Relaxed structures from a DFT study of interstitial Na at the intrinsic stacking fault on (111) in SiC (F-43m)

They can include metastable forms, forms that only their symmetry keeps from distorting, and reference structures, such as a clean host or a free molecule. Many lattices were held, and may come from another functional. Learned potentials proposed many of the starting structures, and made any amorphous part.

A periodic cell with the fault and a point defect at one site (132 C, 1 Na and 132 Si atoms, charge +1), relaxed in r2SCAN:
265
Lattice="9.2362 -5.3325 0 0 10.6651 0 0 0 27.6685" pbc="T T T"
C 4.622 -2.667 1.876
C 7.701 -2.667 1.876
C 0.004 -0.001 1.876
C 3.083 -0.001 1.876
C 6.162 -0.001 1.876
C 1.544 2.665 1.875
C 4.622 2.665 1.876
C 7.701 2.665 1.876
C 0.004 5.332 1.876
C 3.083 5.332 1.876
C 6.162 5.332 1.877
C 1.543 7.998 1.876
Si 6.161 -3.556 2.499
Si 1.544 -0.89 2.499
Si 4.622 -0.89 2.498
Si 7.701 -0.89 2.499
Si 0.004 1.777 2.497
Si 3.082 1.777 2.498
Si 6.162 1.777 2.498
Si 1.543 4.442 2.497
Si 4.622 4.443 2.499
Si 7.701 4.443 2.499
Si 0.004 7.109 2.499
Si 3.083 7.109 2.498
C 6.161 -3.556 4.387
C 1.543 -0.89 4.388
C 4.621 -0.889 4.387
C 7.7 -0.89 4.388
C 0.004 1.777 4.385
C 3.081 1.777 4.386
C 6.161 1.777 4.387
C 1.543 4.442 4.385
C 4.622 4.443 4.388
C 7.701 4.443 4.387
C 0.003 7.109 4.387
C 3.082 7.109 4.387
Si 7.702 -4.444 5.005
Si 3.082 -1.779 5.007
Si 6.16 -1.778 5.008
Si 1.543 0.888 5.007
Si 4.62 0.889 5.005
Si 7.7 0.888 5.008
Si 0.004 3.554 5.007
Si 3.082 3.554 5.007
Si 6.161 3.554 5.007
Si 1.543 6.219 5.005
Si 4.622 6.221 5.008
Si 0.004 8.886 5.008
C 7.703 -4.443 6.895
C 3.081 -1.78 6.899
C 6.159 -1.777 6.899
C 1.542 0.888 6.898
C 4.617 0.89 6.895
C 7.698 0.888 6.899
C 0.003 3.554 6.898
C 3.081 3.554 6.898
C 6.161 3.555 6.899
C 1.542 6.216 6.895
C 4.622 6.221 6.899
C 0.003 8.885 6.899
Si 4.621 -2.667 7.519
Si 7.7 -2.667 7.515
Si 0.004 -0.001 7.515
Si 3.081 -0.001 7.515
Si 6.154 0.003 7.512
Si 1.542 2.665 7.518
Si 4.621 2.666 7.515
Si 7.7 2.665 7.52
Si 0.002 5.331 7.515
Si 3.082 5.331 7.515
Si 6.166 5.335 7.512
Si 1.542 7.991 7.512
C 4.62 -2.668 9.414
C 7.698 -2.663 9.41
C 0.006 -0.004 9.41
C 3.078 -0.004 9.409
C 6.145 0.007 9.401
C 9.234 -0.003 9.41
C 1.541 2.665 9.413
C 4.621 2.669 9.409
C 7.699 2.665 9.414
C 3.085 5.329 9.41
C 6.174 5.34 9.402
C 1.541 7.981 9.401
Si 6.162 -3.551 10.033
Si 4.615 -0.891 10.033
Si 7.679 -0.878 10
Si 0.001 1.775 10.028
Si 3.082 1.775 10.027
Si 6.157 1.781 10.033
Si 9.235 1.772 10.033
Si 1.542 4.444 10.027
Si 7.705 4.442 10.033
Si 4.641 4.454 10.001
Si 3.084 7.104 10.032
Si 1.542 9.751 10.001
C 6.168 -3.544 11.927
C 4.605 -0.89 11.927
C 7.621 -0.846 11.889
C -0.001 1.774 11.927
C 3.083 1.774 11.926
C 6.151 1.789 11.927
C 9.231 1.762 11.928
C 1.541 4.445 11.926
C 7.714 4.443 11.928
C 4.697 4.487 11.889
C 3.088 7.094 11.927
C 1.541 9.685 11.889
Si 9.094 -1.696 12.483
Si 1.542 0.721 12.483
Si 3.224 3.635 12.483
Si 6.13 -1.775 12.564
Si 4.622 0.885 12.564
Si 7.68 0.911 12.565
Si 9.227 3.525 12.564
Si 6.189 3.557 12.564
Si 1.541 6.222 12.564
Si 4.639 6.243 12.564
Si 7.697 6.218 12.564
Si 3.092 8.858 12.564
Na 1.54 2.665 13.491
C 6.153 -1.779 14.455
C 9.182 -1.747 14.471
C 1.542 0.822 14.47
C 4.639 0.875 14.459
C 7.695 0.892 14.455
C 3.137 3.585 14.47
C 6.166 3.553 14.455
C 1.541 6.241 14.458
C 4.624 6.224 14.455
C 7.68 6.208 14.459
C 0 8.879 14.455
C 3.084 8.879 14.455
Si 6.153 -3.553 15.099
Si 9.181 -3.591 15.143
Si 4.62 -0.899 15.099
Si 7.669 -0.874 15.113
Si 3.138 1.742 15.142
Si 6.166 1.779 15.099
Si 9.231 1.779 15.099
Si 7.7 4.434 15.099
Si 1.542 4.508 15.143
Si 4.65 4.458 15.112
Si 3.088 7.111 15.098
Si 1.542 9.74 15.112
C 6.16 -3.555 16.986
C 9.234 -3.56 17.004
C 4.619 -0.892 16.986
C 7.691 -0.887 16.994
C 3.086 1.772 17.004
C 6.161 1.777 16.986
C 1.542 4.447 17.004
C 4.63 4.446 16.993
C 7.702 4.44 16.986
C 0.001 7.106 16.987
C 3.084 7.106 16.986
C 1.542 9.764 16.993
Si 6.156 -1.78 17.624
Si 9.232 -1.776 17.625
Si 1.542 0.877 17.624
Si 4.63 0.881 17.629
Si 7.698 0.889 17.624
Si 3.09 3.557 17.625
Si 6.164 3.552 17.624
Si 1.543 6.228 17.629
Si 4.623 6.221 17.624
Si 7.691 6.214 17.629
Si 0.002 8.882 17.624
Si 3.083 8.882 17.624
C 3.084 -1.781 19.501
C 6.16 -1.781 19.501
C 1.543 0.884 19.499
C 4.624 0.884 19.503
C 7.7 0.887 19.501
C 0.003 3.553 19.5
C 3.084 3.553 19.5
C 6.162 3.552 19.501
C 1.543 6.221 19.502
C 4.622 6.22 19.501
C 7.698 6.217 19.503
C 0.003 8.884 19.501
Si 4.622 -2.669 20.135
Si 7.699 -2.669 20.132
Si 3.083 -0.004 20.133
Si 6.163 -0.004 20.134
Si 1.543 2.663 20.131
Si 4.623 2.663 20.133
Si 7.701 2.663 20.135
Si 0.003 5.331 20.132
Si 3.083 5.331 20.133
Si 6.159 5.329 20.134
Si 1.543 7.998 20.134
Si 0.003 10.661 20.133
C 4.622 -2.669 22.014
C 7.701 -2.669 22.012
C 0.004 -0.003 22.012
C 3.083 -0.003 22.012
C 6.163 -0.003 22.013
C 1.544 2.663 22.01
C 4.623 2.663 22.012
C 7.701 2.663 22.014
C 0.004 5.33 22.012
C 3.083 5.33 22.012
C 6.161 5.329 22.013
C 1.543 7.996 22.013
Si 6.162 -3.558 22.642
Si 1.544 -0.891 22.642
Si 4.623 -0.892 22.642
Si 7.702 -0.892 22.642
Si 0.004 1.774 22.641
Si 3.083 1.775 22.641
Si 6.162 1.774 22.642
Si 1.544 4.441 22.641
Si 4.622 4.441 22.642
Si 7.701 4.441 22.642
Si 0.004 7.107 22.642
Si 3.083 7.107 22.642
C 6.163 -3.557 24.523
C 1.544 -0.891 24.523
C 4.623 -0.891 24.523
C 7.702 -0.891 24.523
C 0.005 1.775 24.522
C 3.083 1.775 24.522
C 6.162 1.775 24.524
C 1.544 4.441 24.522
C 4.623 4.442 24.523
C 7.702 4.441 24.524
C 0.005 7.108 24.523
C 3.084 7.108 24.524
Si 1.544 0.886 25.149
Si 4.623 0.887 25.15
Si 0.005 3.553 25.15
Si 3.083 3.553 25.149
Si 7.702 -4.446 25.15
Si 3.083 -1.78 25.15
Si 6.162 -1.78 25.15
Si 7.702 0.886 25.15
Si 6.162 3.553 25.15
Si 1.544 6.219 25.15
Si 4.623 6.219 25.15
Si 0.005 8.885 25.15
C 7.701 -4.445 27.034
C 3.083 -1.779 27.034
C 6.162 -1.779 27.034
C 1.544 0.887 27.033
C 4.623 0.887 27.034
C 7.701 0.887 27.034
C 0.004 3.554 27.034
C 3.083 3.554 27.033
C 6.162 3.554 27.034
C 1.544 6.22 27.034
C 4.623 6.22 27.034
C 0.005 8.886 27.034
Si 4.623 -2.668 27.658
Si 7.701 -2.668 27.658
Si 0.005 -0.001 27.658
Si 3.083 -0.001 27.658
Si 6.162 -0.001 27.659
Si 1.544 2.665 27.657
Si 4.622 2.665 27.658
Si 7.701 2.665 27.659
Si 0.004 5.331 27.658
Si 3.083 5.331 27.658
Si 6.162 5.331 27.659
Si 1.544 7.998 27.659

A periodic cell with the fault and a point defect at one site (132 C, 1 Na and 132 Si atoms, charge +1), relaxed in r2SCAN:
265
Lattice="9.2362 -5.3325 0 0 10.6651 0 0 0 27.6685" pbc="T T T"
C 4.622 -2.666 1.879
C 7.701 -2.665 1.879
C 0.004 0.001 1.88
C 3.083 0.001 1.879
C 6.161 0.001 1.879
C 1.543 2.667 1.879
C 4.622 2.667 1.879
C 7.7 2.667 1.88
C 0.004 5.334 1.879
C 3.083 5.333 1.879
C 6.161 5.333 1.879
C 1.543 8 1.88
Si 6.162 -3.554 2.503
Si 1.543 -0.888 2.504
Si 4.622 -0.888 2.504
Si 7.701 -0.888 2.504
Si 0.004 1.778 2.504
Si 3.082 1.778 2.504
Si 6.161 1.778 2.504
Si 1.543 4.445 2.504
Si 4.622 4.445 2.504
Si 7.701 4.445 2.504
Si 0.004 7.111 2.504
Si 3.083 7.111 2.504
C 6.161 -3.554 4.39
C 1.542 -0.888 4.391
C 4.621 -0.888 4.39
C 7.7 -0.887 4.39
C 0.003 1.779 4.391
C 3.081 1.778 4.39
C 6.16 1.779 4.39
C 1.542 4.445 4.39
C 4.621 4.445 4.39
C 7.7 4.445 4.391
C 0.003 7.112 4.39
C 3.082 7.111 4.39
Si 7.7 -4.443 5.013
Si 3.082 -1.776 5.013
Si 6.161 -1.777 5.012
Si 1.542 0.89 5.014
Si 4.62 0.89 5.012
Si 7.7 0.891 5.012
Si 0.003 3.556 5.013
Si 3.081 3.556 5.012
Si 6.16 3.556 5.013
Si 1.542 6.223 5.012
Si 4.622 6.223 5.012
Si 0.003 8.889 5.013
C 7.7 -4.443 6.903
C 3.081 -1.776 6.902
C 6.16 -1.777 6.9
C 1.541 0.89 6.903
C 4.62 0.89 6.9
C 7.699 0.891 6.9
C 0.002 3.556 6.902
C 3.08 3.556 6.9
C 6.16 3.556 6.902
C 1.541 6.224 6.9
C 4.621 6.222 6.9
C 0.002 8.89 6.903
Si 4.621 -2.665 7.52
Si 7.699 -2.665 7.522
Si 0.002 0.001 7.525
Si 3.081 0.001 7.522
Si 6.16 0.001 7.516
Si 1.541 2.668 7.522
Si 4.62 2.667 7.52
Si 7.699 2.668 7.522
Si 0.002 5.335 7.52
Si 3.081 5.334 7.516
Si 6.16 5.334 7.522
Si 1.542 8.001 7.522
C 4.621 -2.665 9.41
C 7.699 -2.664 9.414
C 0.002 0.002 9.42
C 3.081 0.002 9.414
C 6.159 0.002 9.404
C 1.541 2.668 9.414
C 4.619 2.668 9.41
C 7.698 2.668 9.414
C 0.002 5.335 9.41
C 3.081 5.334 9.404
C 6.159 5.334 9.414
C 1.542 8.001 9.414
Si 6.159 -3.553 10.031
Si 1.543 -0.888 10.035
Si 4.623 -0.887 10.024
Si 7.697 -0.884 10.024
Si 0.002 1.781 10.034
Si 3.081 1.78 10.031
Si 6.158 1.776 10.025
Si 1.544 4.449 10.025
Si 4.616 4.446 10.025
Si 7.697 4.445 10.035
Si 0.002 7.111 10.031
Si 3.082 7.108 10.025
C 6.158 -3.553 11.924
C 1.547 -0.89 11.933
C 4.629 -0.887 11.915
C 7.694 -0.879 11.915
C 0.002 1.786 11.933
C 3.081 1.78 11.924
C 6.155 1.772 11.915
C 4.611 4.446 11.915
C 7.693 4.442 11.933
C 1.546 4.453 11.915
C 0.002 7.111 11.924
C 3.085 7.105 11.915
Si 7.693 -4.439 12.549
Si 3.103 -1.788 12.519
Si 6.164 -1.775 12.548
Si 1.546 0.894 12.549
Si 4.618 0.886 12.548
Si 7.696 0.895 12.549
Si 6.137 3.544 12.52
Si 0.002 3.582 12.519
Si 3.075 3.557 12.548
Si 1.544 6.227 12.549
Si 4.622 6.218 12.549
Si 0.002 8.883 12.549
C 3.161 -1.821 14.411
C 6.177 -1.776 14.448
C 4.612 0.876 14.448
C 7.691 0.906 14.448
C 6.081 3.511 14.411
C 0.002 3.649 14.411
C 3.064 3.557 14.448
C 1.55 6.238 14.448
C 4.629 6.209 14.448
C 7.697 -4.44 14.451
C 1.544 0.893 14.451
C 0.003 8.887 14.451
Si 1.687 -0.97 15.002
Si 0.002 1.947 15.002
Si 7.555 4.363 15.002
Si 6.158 -3.552 15.085
Si 4.652 -0.892 15.086
Si 7.688 -0.857 15.086
Si 3.083 1.781 15.084
Si 6.14 1.756 15.085
Si 4.59 4.441 15.085
Si 1.553 4.475 15.086
Si 0.003 7.11 15.085
Si 3.101 7.088 15.086
Na 0.003 0.002 16.004
C 6.141 -3.542 16.979
C 1.598 -0.919 16.991
C 4.628 -0.888 16.977
C 7.698 -0.88 16.977
C 0.003 1.844 16.992
C 3.101 1.791 16.979
C 6.156 1.775 16.977
C 4.614 4.445 16.976
C 7.645 4.414 16.991
C 1.545 4.453 16.977
C 0.003 7.09 16.979
C 3.087 7.107 16.977
Si 3.112 -1.792 17.63
Si 6.162 -1.768 17.614
Si 4.627 0.886 17.614
Si 7.693 0.888 17.614
Si 6.131 3.541 17.629
Si 0.003 3.592 17.63
Si 3.081 3.565 17.614
Si 1.55 6.221 17.615
Si 4.615 6.219 17.615
Si 7.643 -4.408 17.659
Si 1.6 0.924 17.659
Si 0.003 8.824 17.658
C 7.695 -4.439 19.515
C 3.09 -1.78 19.506
C 6.163 -1.775 19.496
C 1.548 0.894 19.515
C 4.621 0.889 19.496
C 7.698 0.892 19.496
C 0.003 3.567 19.506
C 3.08 3.558 19.496
C 6.152 3.552 19.506
C 1.544 6.225 19.496
C 4.621 6.221 19.496
C 0.003 8.884 19.515
Si 4.627 -2.668 20.136
Si 7.7 -2.654 20.14
Si 0.004 0.002 20.136
Si 3.091 -0.003 20.14
Si 6.161 0.002 20.132
Si 1.543 2.678 20.14
Si 4.616 2.665 20.136
Si 7.692 2.663 20.14
Si 0.003 5.341 20.137
Si 3.082 5.335 20.132
Si 6.152 5.329 20.14
Si 1.551 7.996 20.14
C 4.625 -2.666 22.015
C 7.701 -2.663 22.016
C 0.004 0.002 22.013
C 3.084 0 22.016
C 6.161 0.002 22.012
C 1.543 2.67 22.016
C 4.619 2.666 22.015
C 7.699 2.667 22.016
C 0.004 5.337 22.015
C 3.082 5.334 22.012
C 6.16 5.333 22.016
C 1.545 7.999 22.016
Si 6.162 -3.554 22.647
Si 1.544 -0.888 22.646
Si 4.624 -0.888 22.646
Si 7.701 -0.885 22.646
Si 0.004 1.78 22.646
Si 3.082 1.779 22.648
Si 6.159 1.778 22.646
Si 1.543 4.448 22.646
Si 4.62 4.444 22.646
Si 7.7 4.445 22.646
Si 0.004 7.112 22.648
Si 3.085 7.11 22.646
C 6.163 -3.554 24.526
C 1.544 -0.888 24.525
C 4.623 -0.888 24.526
C 7.701 -0.887 24.526
C 0.004 1.779 24.526
C 3.082 1.778 24.527
C 6.161 1.778 24.526
C 1.544 4.446 24.526
C 4.622 4.444 24.526
C 7.702 4.445 24.525
C 0.005 7.112 24.527
C 3.084 7.111 24.526
Si 7.702 -4.443 25.155
Si 3.084 -1.777 25.155
Si 6.162 -1.777 25.155
Si 1.544 0.89 25.155
Si 4.622 0.89 25.155
Si 7.701 0.89 25.155
Si 0.004 3.557 25.155
Si 3.083 3.556 25.155
Si 6.162 3.556 25.155
Si 1.544 6.223 25.155
Si 4.623 6.222 25.155
Si 0.004 8.889 25.156
C 7.701 -4.443 27.037
C 3.083 -1.777 27.037
C 6.162 -1.777 27.037
C 1.543 0.889 27.037
C 4.622 0.889 27.037
C 7.701 0.89 27.037
C 0.004 3.556 27.037
C 3.083 3.556 27.037
C 6.162 3.556 27.037
C 1.544 6.222 27.037
C 4.623 6.222 27.037
C 0.004 8.888 27.037
Si 4.623 -2.666 27.664
Si 7.701 -2.666 27.664
Si 0.004 0.001 27.665
Si 3.083 0 27.664
Si 6.162 0 27.664
Si 1.543 2.667 27.664
Si 4.622 2.667 27.664
Si 7.701 2.667 27.664
Si 0.004 5.333 27.664
Si 3.083 5.333 27.664
Si 6.162 5.333 27.664
Si 1.544 8 27.664

A periodic cell with the fault and a point defect at one site (132 C, 1 Na and 132 Si atoms, charge +1), relaxed in r2SCAN:
265
Lattice="9.2362 -5.3325 0 0 10.6651 0 0 0 27.6685" pbc="T T T"
C 7.697 -2.669 1.868
C 3.078 -0.004 1.868
C 6.156 -0.003 1.868
C 1.539 2.663 1.869
C 4.618 2.663 1.869
C 7.697 2.663 1.87
C -0.001 5.329 1.868
C 3.079 5.329 1.868
C 6.159 5.33 1.868
C 1.539 7.993 1.869
C 4.618 7.995 1.87
C 0 10.661 1.868
Si 4.617 -0.892 2.489
Si 7.695 -0.891 2.487
Si 0 1.774 2.488
Si 3.079 1.774 2.488
Si 6.157 1.775 2.489
Si 1.539 4.441 2.488
Si 4.62 4.441 2.487
Si 7.698 4.441 2.489
Si 0 7.106 2.489
Si 3.079 7.106 2.489
Si 6.158 7.107 2.489
Si 1.539 9.771 2.487
C 6.159 -3.556 4.378
C 4.616 -0.891 4.379
C 7.693 -0.889 4.375
C 0 1.774 4.377
C 3.079 1.774 4.377
C 6.156 1.776 4.379
C 9.235 1.772 4.379
C 1.539 4.441 4.377
C 4.622 4.443 4.375
C 7.699 4.441 4.379
C 3.079 7.105 4.379
C 1.539 9.769 4.375
Si 6.154 -1.778 4.996
Si 9.231 -1.777 4.988
Si 1.539 0.88 4.988
Si 4.618 0.886 4.997
Si 7.693 0.887 4.996
Si 3.084 3.555 4.988
Si 6.16 3.555 4.996
Si 1.539 6.218 4.997
Si 4.622 6.22 4.996
Si 7.697 6.219 4.997
Si 0.001 8.881 4.996
Si 3.078 8.881 4.996
C 6.151 -1.776 6.887
C 9.227 -1.775 6.877
C 1.539 0.875 6.877
C 4.618 0.886 6.891
C 7.69 0.889 6.887
C 3.088 3.558 6.877
C 6.164 3.557 6.887
C 1.539 6.218 6.891
C 4.625 6.222 6.887
C 7.697 6.219 6.891
C 0.001 8.877 6.887
C 3.078 8.877 6.887
Si 7.686 -2.664 7.496
Si 3.08 -0.014 7.496
Si 6.156 -0.002 7.514
Si 9.227 0.004 7.496
Si 1.539 2.664 7.455
Si 4.629 2.668 7.496
Si 7.697 2.664 7.513
Si 3.088 5.337 7.496
Si 6.159 5.331 7.514
Si 9.235 5.318 7.496
Si 1.539 7.994 7.514
Si 4.618 7.996 7.513
C 1.539 2.663 9.309
C 7.661 -2.663 9.391
C 3.091 -0.036 9.391
C 6.159 -0.003 9.411
C 9.213 0.025 9.391
C 4.654 2.67 9.391
C 7.697 2.664 9.408
C 6.156 5.329 9.411
C 9.224 5.296 9.391
C 3.102 5.358 9.391
C 1.539 7.998 9.411
C 4.618 7.996 9.408
Si 9.136 -3.615 9.954
Si 4.631 -0.905 10.041
Si 7.692 -0.889 10.039
Si 3.179 1.717 9.955
Si 6.177 1.77 10.041
Si 9.23 1.794 10.041
Si 4.622 4.443 10.039
Si 7.683 4.427 10.041
Si 1.539 4.557 9.954
Si 3.084 7.127 10.041
Si 6.138 7.103 10.041
Si 1.539 9.768 10.039
Na 1.539 2.664 11.297
C 4.622 -0.902 11.932
C 7.665 -0.873 11.933
C 6.168 1.777 11.932
C 9.229 1.783 11.932
C 7.693 4.431 11.932
C 4.65 4.46 11.933
C 3.086 7.115 11.932
C 6.147 7.109 11.932
C 1.539 9.737 11.933
C 9.155 -3.605 11.966
C 3.16 1.728 11.966
C 1.539 4.535 11.965
Si 6.144 -1.787 12.576
Si 4.665 0.859 12.59
Si 7.695 0.901 12.576
Si 6.171 3.546 12.576
Si 9.224 3.544 12.576
Si 4.619 6.233 12.576
Si 7.65 6.192 12.589
Si 1.539 6.272 12.59
Si 3.091 8.876 12.576
Si 9.139 -1.724 12.654
Si 1.539 0.774 12.654
Si 3.176 3.609 12.654
C 6.157 -1.782 14.465
C 9.224 -1.774 14.502
C 1.539 0.872 14.502
C 4.629 0.88 14.473
C 7.698 0.887 14.466
C 3.091 3.559 14.502
C 6.158 3.551 14.466
C 9.235 3.553 14.466
C 1.539 6.231 14.473
C 4.617 6.22 14.466
C 7.686 6.212 14.473
C 3.08 8.885 14.466
Si 9.224 -3.565 15.114
Si 4.619 -0.895 15.11
Si 7.682 -0.883 15.123
Si 3.09 1.768 15.114
Si 6.161 1.775 15.11
Si 9.233 1.778 15.109
Si 4.633 4.45 15.123
Si 7.695 4.437 15.11
Si 1.539 4.454 15.114
Si 3.081 7.11 15.11
Si 6.154 7.108 15.11
Si 1.539 9.756 15.123
C 9.235 -3.559 16.993
C 4.617 -0.894 16.993
C 7.692 -0.889 16.999
C 3.08 1.773 16.993
C 6.158 1.776 16.993
C 9.234 1.774 16.993
C 1.539 4.442 16.993
C 4.623 4.444 17
C 7.698 4.439 16.993
C 3.08 7.107 16.993
C 6.157 7.108 16.993
C 1.539 9.767 17
Si 6.155 -1.781 17.627
Si 9.234 -1.78 17.623
Si 1.539 0.884 17.623
Si 4.62 0.884 17.623
Si 7.696 0.888 17.627
Si 9.235 3.549 17.627
Si 3.08 3.553 17.623
Si 6.16 3.552 17.627
Si 1.539 6.22 17.623
Si 4.619 6.221 17.627
Si 7.695 6.217 17.623
Si 3.08 8.882 17.627
C 6.157 -1.781 19.503
C 1.539 0.885 19.5
C 4.618 0.885 19.5
C 7.697 0.886 19.503
C 0 3.552 19.5
C 3.079 3.552 19.5
C 6.158 3.552 19.503
C 1.539 6.218 19.5
C 4.618 6.219 19.503
C 7.696 6.218 19.5
C -0.001 8.884 19.503
C 3.079 8.884 19.503
Si 7.697 -2.67 20.13
Si 3.079 -0.003 20.13
Si 6.157 -0.003 20.131
Si 1.539 2.663 20.129
Si 4.618 2.663 20.13
Si 7.697 2.663 20.133
Si 0 5.329 20.13
Si 3.079 5.33 20.13
Si 6.158 5.329 20.131
Si 1.539 7.995 20.131
Si 4.618 7.996 20.133
Si 0 10.662 20.13
C 7.697 -2.67 22.011
C 3.079 -0.003 22.01
C 6.157 -0.003 22.011
C 1.539 2.663 22.009
C 4.618 2.663 22.01
C 7.697 2.663 22.012
C 0 5.329 22.01
C 3.079 5.329 22.01
C 6.158 5.329 22.011
C 1.539 7.995 22.011
C 4.618 7.995 22.012
C 0 10.662 22.01
Si 4.618 -0.892 22.638
Si 7.697 -0.892 22.637
Si 0 1.774 22.637
Si 3.078 1.774 22.637
Si 6.157 1.774 22.638
Si 1.539 4.44 22.637
Si 4.618 4.44 22.637
Si 7.697 4.44 22.638
Si 0 7.106 22.638
Si 3.079 7.106 22.638
Si 6.157 7.107 22.638
Si 1.539 9.773 22.637
C 4.618 -0.893 24.52
C 7.697 -0.893 24.519
C 0 1.774 24.519
C 3.078 1.774 24.519
C 6.157 1.774 24.52
C 1.539 4.44 24.519
C 4.618 4.44 24.52
C 7.697 4.44 24.52
C 0 7.106 24.52
C 3.079 7.106 24.52
C 6.158 7.106 24.52
C 1.539 9.772 24.52
Si 6.157 -1.781 25.144
Si 1.539 0.885 25.144
Si 4.618 0.885 25.144
Si 7.697 0.885 25.144
Si 0 3.551 25.143
Si 3.079 3.551 25.143
Si 6.158 3.551 25.144
Si 1.539 6.217 25.144
Si 4.618 6.217 25.144
Si 7.697 6.218 25.144
Si 0 8.883 25.144
Si 3.079 8.883 25.144
C 6.157 -1.781 27.029
C 1.539 0.885 27.028
C 4.618 0.885 27.028
C 7.696 0.885 27.029
C 0 3.551 27.028
C 3.079 3.551 27.028
C 6.158 3.552 27.029
C 1.539 6.217 27.028
C 4.618 6.218 27.029
C 7.697 6.218 27.028
C 0 8.884 27.029
C 3.078 8.883 27.029
Si 7.697 -2.67 27.65
Si 3.079 -0.004 27.65
Si 6.157 -0.003 27.65
Si 1.539 2.663 27.65
Si 4.618 2.663 27.65
Si 7.697 2.663 27.651
Si 0 5.329 27.65
Si 3.079 5.329 27.65
Si 6.158 5.329 27.65
Si 1.539 7.994 27.65
Si 4.618 7.995 27.651
Si 0 10.661 27.65
